Relaxed structures from a DFT study of NH2 adsorbed on fluorinated α-Al2O3(0001), with 15.3 bridging F per nm²

They can include metastable forms and reference structures, such as a clean host or a free molecule. Learned potentials proposed many of the starting structures, and made any amorphous part.

A slab (Al42F42H2NO42, net moment 1 μB), relaxed in r2SCAN+rVV10 with the first 28 atoms held:
129
Lattice="12.5758 0 0 -6.2879 10.891 0 0 0 23" pbc="T T F"
F 10.91 0.639 5
F 1.387 1.123 5.001
F 3.873 1.349 5.001
F 6.419 2.195 5.001
F 9.472 2.679 5
F -0.618 2.905 5
F 1.928 3.751 5
F 4.981 4.235 5
F 7.466 4.461 5
F -2.563 5.307 5
F 0.489 5.791 5
F 2.975 6.017 5
F 5.521 6.863 5
F -4.002 7.347 5
F -1.516 7.573 5
F 1.03 8.419 5.001
F 4.082 8.903 5
F 6.568 9.129 5
F -3.462 9.975 5
F -0.409 10.459 5
F 2.077 10.684 5
Al 5.391 1.038 5.824
Al 0.899 2.593 5.824
Al 8.984 4.149 5.824
Al 4.492 5.705 5.824
Al 0.001 7.261 5.824
Al -4.49 8.817 5.824
Al 3.594 10.373 5.824
Al 10.78 2.076 6.148
Al -2.694 6.742 6.148
Al 5.392 8.298 6.148
Al 0.898 9.853 6.148
Al 2.699 0.537 6.16
Al 6.271 3.623 6.16
Al 1.812 5.174 6.16
O 4.286 0.052 7.046
O 0.599 4.042 7.046
O 5.897 5.24 7.048
O 6.786 0.548 7.065
O 9.605 0.924 7.069
O -0.222 1.631 7.065
O 2.28 2.117 7.08
O 5.113 2.47 7.079
O 7.872 3.189 7.072
O 10.366 3.668 7.068
O 3.39 4.748 7.08
O 8.712 5.593 7.069
O -1.114 6.304 7.069
O 1.388 6.779 7.071
O 4.219 7.158 7.065
O 6.977 7.86 7.068
O -3.104 8.33 7.069
O -0.273 8.699 7.068
O 2.484 9.412 7.069
O 4.982 9.892 7.069
O -4.766 10.259 7.072
Al 0.002 0.004 7.872
Al 8.084 1.555 7.873
Al -0.902 4.67 7.873
Al 7.192 6.227 7.874
Al 2.697 7.778 7.872
Al -1.795 9.329 7.873
Al 3.593 3.112 8.072
Al 5.388 1.033 8.403
Al 0.902 2.603 8.407
Al 8.984 4.15 8.423
Al 4.496 5.704 8.404
Al 0 7.26 8.423
Al -4.49 8.816 8.423
Al 3.595 10.373 8.426
O 1.106 0.972 9.244
O 3.869 1.595 9.181
O 6.693 2.026 9.245
O 9.196 2.52 9.248
O -0.629 3.223 9.242
O 2.15 3.631 9.191
O 4.773 4.104 9.18
O 7.467 4.784 9.243
O 0.209 5.63 9.242
O 2.984 6.338 9.245
O 5.801 6.714 9.242
O -1.518 7.89 9.25
O 1.306 8.26 9.246
O 6.568 9.448 9.247
O -3.182 9.813 9.243
O -0.678 10.289 9.241
O 8.365 0.113 9.251
O 11.187 0.481 9.251
O -2.288 5.15 9.25
O 8.299 7.187 9.25
O 3.806 8.743 9.251
Al 2.716 0.562 10.093
Al 6.242 3.625 10.095
Al 1.825 5.147 10.091
Al 10.782 2.076 10.159
Al -2.694 6.742 10.165
Al 5.391 8.297 10.159
Al 0.898 9.854 10.158
Al 0.013 -0.001 10.467
Al 8.081 1.566 10.468
Al -0.881 4.667 10.467
Al 7.178 6.21 10.467
Al 2.688 7.771 10.466
Al -1.802 9.349 10.466
F 7.063 0.406 11.323
F 9.592 1.263 11.323
F -0.483 1.46 11.323
F 7.565 3.031 11.296
F -1.901 3.515 11.325
F 0.65 4.343 11.309
F 6.13 5.048 11.309
F 8.69 5.915 11.322
F -1.382 6.125 11.322
F 1.673 6.595 11.293
F 4.201 7.47 11.323
F 6.689 7.669 11.326
F -2.815 8.188 11.322
F -0.294 9.043 11.325
F 2.197 9.232 11.322
F 5.282 9.733 11.323
F -4.748 10.602 11.296
F -2.285 10.838 11.309
F 2.493 1.953 11.401
F 5.14 2.735 11.394
F 3.148 4.665 11.409
Al 3.587 3.123 11.931
N 3.556 3.142 13.768
H 3.504 3.981 14.331
H 3.58 2.323 14.361

A slab (Al42F42H2NO42, net moment 1 μB), relaxed in r2SCAN+rVV10 with the first 28 atoms held:
129
Lattice="12.5758 0 0 -6.2879 10.891 0 0 0 23" pbc="T T F"
F 10.91 0.639 5
F 1.387 1.123 5.001
F 3.873 1.349 5.001
F 6.419 2.195 5.001
F 9.472 2.679 5
F -0.618 2.905 5
F 1.928 3.751 5
F 4.981 4.235 5
F 7.466 4.461 5
F -2.563 5.307 5
F 0.489 5.791 5
F 2.975 6.017 5
F 5.521 6.863 5
F -4.002 7.347 5
F -1.516 7.573 5
F 1.03 8.419 5.001
F 4.082 8.903 5
F 6.568 9.129 5
F -3.462 9.975 5
F -0.409 10.459 5
F 2.077 10.684 5
Al 5.391 1.038 5.824
Al 0.899 2.593 5.824
Al 8.984 4.149 5.824
Al 4.492 5.705 5.824
Al 0.001 7.261 5.824
Al -4.49 8.817 5.824
Al 3.594 10.373 5.824
Al 2.696 0.519 6.152
Al 10.78 2.075 6.152
Al 6.289 3.632 6.153
Al 1.797 5.186 6.152
Al -2.695 6.742 6.153
Al 5.391 8.297 6.152
Al 0.899 9.854 6.152
O 4.28 0.076 7.066
O 6.778 0.556 7.066
O 9.604 0.924 7.066
O -0.212 1.632 7.065
O 2.287 2.112 7.066
O 5.113 2.479 7.065
O 7.873 3.188 7.066
O 10.371 3.667 7.065
O 0.622 4.036 7.065
O 3.381 4.744 7.065
O 5.88 5.224 7.068
O 8.706 5.592 7.067
O -1.109 6.3 7.066
O 1.389 6.78 7.066
O 4.215 7.148 7.066
O 6.975 7.855 7.067
O -3.102 8.335 7.066
O -0.276 8.703 7.066
O 2.483 9.412 7.066
O 4.981 9.892 7.065
O -4.767 10.259 7.065
Al 0.001 0 7.878
Al 8.084 1.557 7.881
Al 3.594 3.113 7.88
Al -0.898 4.668 7.879
Al 7.187 6.224 7.893
Al 2.696 7.779 7.879
Al -1.796 9.335 7.879
Al 5.39 1.037 8.425
Al 0.899 2.594 8.425
Al 8.982 4.151 8.426
Al 4.495 5.704 8.426
Al 0.002 7.26 8.425
Al -4.491 8.815 8.425
Al 3.593 10.374 8.424
O 8.362 0.113 9.242
O 11.187 0.484 9.241
O 1.112 0.962 9.242
O 3.869 1.666 9.241
O 6.697 2.038 9.241
O 9.197 2.518 9.242
O -0.62 3.224 9.242
O 2.205 3.594 9.242
O 4.703 4.069 9.238
O 7.464 4.781 9.245
O -2.281 5.149 9.238
O 0.217 5.629 9.241
O 2.974 6.336 9.242
O 5.799 6.706 9.245
O 8.298 7.185 9.244
O -1.519 7.892 9.241
O 1.308 8.262 9.242
O 3.807 8.742 9.24
O 6.563 9.452 9.237
O -3.185 9.816 9.242
O -0.684 10.296 9.242
Al 2.695 0.518 10.161
Al 10.779 2.076 10.162
Al 6.287 3.631 10.162
Al 1.799 5.186 10.162
Al -2.694 6.74 10.157
Al 5.391 8.3 10.153
Al 0.9 9.854 10.162
Al -0.001 0.002 10.472
Al 8.084 1.558 10.476
Al 3.594 3.11 10.474
Al -0.896 4.668 10.474
Al 7.187 6.22 10.504
Al 2.697 7.779 10.474
Al -1.796 9.334 10.474
F 7.057 0.4 11.311
F 9.599 1.244 11.311
F -0.486 1.469 11.311
F 2.564 1.955 11.31
F 5.106 2.79 11.307
F 7.597 3.024 11.31
F -1.925 3.514 11.31
F 0.618 4.355 11.311
F 3.108 4.578 11.311
F 6.136 5.062 11.297
F 8.719 5.9 11.298
F -1.377 6.139 11.307
F 1.671 6.624 11.312
F 4.213 7.47 11.312
F 6.708 7.716 11.296
F -2.823 8.179 11.314
F -0.282 9.022 11.312
F 2.21 9.246 11.312
F 5.257 9.739 11.308
F -4.776 10.577 11.311
F -2.285 10.8 11.313
N 7.195 6.573 13.791
H 7.954 7.228 14.016
H 6.399 6.947 14.319
